Relaxed structures from a DFT study of a single Al adatom on one layer of pseudomorphic Al on Cu(111)

They can include metastable forms and reference structures, such as a clean host or a free molecule. Learned potentials proposed many of the starting structures, and made any amorphous part.

A clean slab (Al16Cu48), relaxed in r2SCAN+rVV10 with the first 32 atoms held:
64
Lattice="10.0709 0 0 5.0354 8.7217 0 0 0 21.7" pbc="T T F"
Cu 1.259 0.727 2
Cu 3.777 0.727 2
Cu 6.294 0.727 2
Cu 8.812 0.727 2
Cu 2.518 2.907 2
Cu 5.035 2.907 2
Cu 7.553 2.907 2
Cu 10.071 2.907 2
Cu 3.777 5.088 2
Cu 6.294 5.088 2
Cu 8.812 5.088 2
Cu 11.33 5.088 2
Cu 5.035 7.268 2
Cu 7.553 7.268 2
Cu 10.071 7.268 2
Cu 12.589 7.268 2
Cu 2.518 1.454 4.056
Cu 5.035 1.454 4.056
Cu 7.553 1.454 4.056
Cu 10.071 1.454 4.056
Cu 3.777 3.634 4.056
Cu 6.294 3.634 4.056
Cu 8.812 3.634 4.056
Cu 11.33 3.634 4.056
Cu 5.035 5.814 4.056
Cu 7.553 5.814 4.056
Cu 10.071 5.814 4.056
Cu 12.589 5.814 4.056
Cu 6.294 7.995 4.056
Cu 8.812 7.995 4.056
Cu 11.33 7.995 4.056
Cu 13.848 7.995 4.056
Cu 0 0 6.127
Cu 2.518 0 6.127
Cu 5.035 0 6.127
Cu 7.553 0 6.127
Cu 1.259 2.18 6.127
Cu 3.777 2.18 6.127
Cu 6.294 2.18 6.127
Cu 8.812 2.18 6.127
Cu 2.518 4.361 6.127
Cu 5.035 4.361 6.127
Cu 7.553 4.361 6.127
Cu 10.071 4.361 6.127
Cu 3.777 6.541 6.127
Cu 6.294 6.541 6.127
Cu 8.812 6.541 6.127
Cu 11.33 6.541 6.127
Al 1.259 0.727 8.277
Al 3.777 0.727 8.277
Al 6.294 0.727 8.277
Al 8.812 0.727 8.277
Al 2.518 2.907 8.277
Al 5.035 2.907 8.277
Al 7.553 2.907 8.277
Al 10.071 2.907 8.277
Al 3.777 5.088 8.277
Al 6.294 5.088 8.277
Al 8.812 5.088 8.277
Al 11.33 5.088 8.277
Al 5.035 7.268 8.277
Al 7.553 7.268 8.277
Al 10.071 7.268 8.277
Al 12.589 7.268 8.277

A clean slab (Al16Cu48), relaxed in PBEsol with the first 32 atoms held:
64
Lattice="10.08 0 0 5.04 8.7295 0 0 0 21.7195" pbc="T T F"
Cu 1.26 0.727 2.002
Cu 3.78 0.727 2.002
Cu 6.3 0.727 2.002
Cu 8.82 0.727 2.002
Cu 2.52 2.91 2.002
Cu 5.04 2.91 2.002
Cu 7.56 2.91 2.002
Cu 10.08 2.91 2.002
Cu 3.78 5.092 2.002
Cu 6.3 5.092 2.002
Cu 8.82 5.092 2.002
Cu 11.34 5.092 2.002
Cu 5.04 7.275 2.002
Cu 7.56 7.275 2.002
Cu 10.08 7.275 2.002
Cu 12.6 7.275 2.002
Cu 2.52 1.455 4.059
Cu 5.04 1.455 4.059
Cu 7.56 1.455 4.059
Cu 10.08 1.455 4.059
Cu 3.78 3.637 4.059
Cu 6.3 3.637 4.059
Cu 8.82 3.637 4.059
Cu 11.34 3.637 4.059
Cu 5.04 5.82 4.059
Cu 7.56 5.82 4.059
Cu 10.08 5.82 4.059
Cu 12.6 5.82 4.059
Cu 6.3 8.002 4.059
Cu 8.82 8.002 4.059
Cu 11.34 8.002 4.059
Cu 13.86 8.002 4.059
Cu 0 0 6.13
Cu 2.52 0 6.13
Cu 5.04 0 6.13
Cu 7.56 0 6.13
Cu 1.26 2.182 6.13
Cu 3.78 2.182 6.13
Cu 6.3 2.182 6.13
Cu 8.82 2.182 6.13
Cu 2.52 4.365 6.13
Cu 5.04 4.365 6.13
Cu 7.56 4.365 6.13
Cu 10.08 4.365 6.13
Cu 3.78 6.547 6.13
Cu 6.3 6.547 6.13
Cu 8.82 6.547 6.13
Cu 11.34 6.547 6.13
Al 1.26 0.727 8.284
Al 3.78 0.727 8.284
Al 6.3 0.727 8.284
Al 8.82 0.727 8.284
Al 2.52 2.91 8.284
Al 5.04 2.91 8.284
Al 7.56 2.91 8.284
Al 10.08 2.91 8.284
Al 3.78 5.092 8.284
Al 6.3 5.092 8.284
Al 8.82 5.092 8.284
Al 11.34 5.092 8.284
Al 5.04 7.275 8.284
Al 7.56 7.275 8.284
Al 10.08 7.275 8.284
Al 12.6 7.275 8.284

A clean slab (Al16Cu48), relaxed in RPBE with the first 32 atoms held:
64
Lattice="10.3891 0 0 5.1946 8.9972 0 0 0 22.3857" pbc="T T F"
Cu 1.299 0.75 2.063
Cu 3.896 0.75 2.063
Cu 6.493 0.75 2.063
Cu 9.091 0.75 2.063
Cu 2.597 2.999 2.063
Cu 5.195 2.999 2.063
Cu 7.792 2.999 2.063
Cu 10.389 2.999 2.063
Cu 3.896 5.248 2.063
Cu 6.493 5.248 2.063
Cu 9.091 5.248 2.063
Cu 11.688 5.248 2.063
Cu 5.195 7.498 2.063
Cu 7.792 7.498 2.063
Cu 10.389 7.498 2.063
Cu 12.986 7.498 2.063
Cu 2.597 1.5 4.184
Cu 5.195 1.5 4.184
Cu 7.792 1.5 4.184
Cu 10.389 1.5 4.184
Cu 3.896 3.749 4.184
Cu 6.493 3.749 4.184
Cu 9.091 3.749 4.184
Cu 11.688 3.749 4.184
Cu 5.195 5.998 4.184
Cu 7.792 5.998 4.184
Cu 10.389 5.998 4.184
Cu 12.986 5.998 4.184
Cu 6.493 8.248 4.184
Cu 9.091 8.248 4.184
Cu 11.688 8.248 4.184
Cu 14.285 8.248 4.184
Cu 0 0 6.319
Cu 2.597 0 6.319
Cu 5.195 0 6.319
Cu 7.792 0 6.319
Cu 1.299 2.249 6.319
Cu 3.896 2.249 6.319
Cu 6.493 2.249 6.319
Cu 9.091 2.249 6.319
Cu 2.597 4.499 6.319
Cu 5.195 4.499 6.319
Cu 7.792 4.499 6.319
Cu 10.389 4.499 6.319
Cu 3.896 6.748 6.319
Cu 6.493 6.748 6.319
Cu 9.091 6.748 6.319
Cu 11.688 6.748 6.319
Al 1.299 0.75 8.517
Al 3.896 0.75 8.517
Al 6.493 0.75 8.517
Al 9.091 0.75 8.517
Al 2.597 2.999 8.517
Al 5.195 2.999 8.517
Al 7.792 2.999 8.517
Al 10.389 2.999 8.517
Al 3.896 5.248 8.517
Al 6.493 5.248 8.517
Al 9.091 5.248 8.517
Al 11.688 5.248 8.517
Al 5.195 7.498 8.517
Al 7.792 7.498 8.517
Al 10.389 7.498 8.517
Al 12.986 7.498 8.517
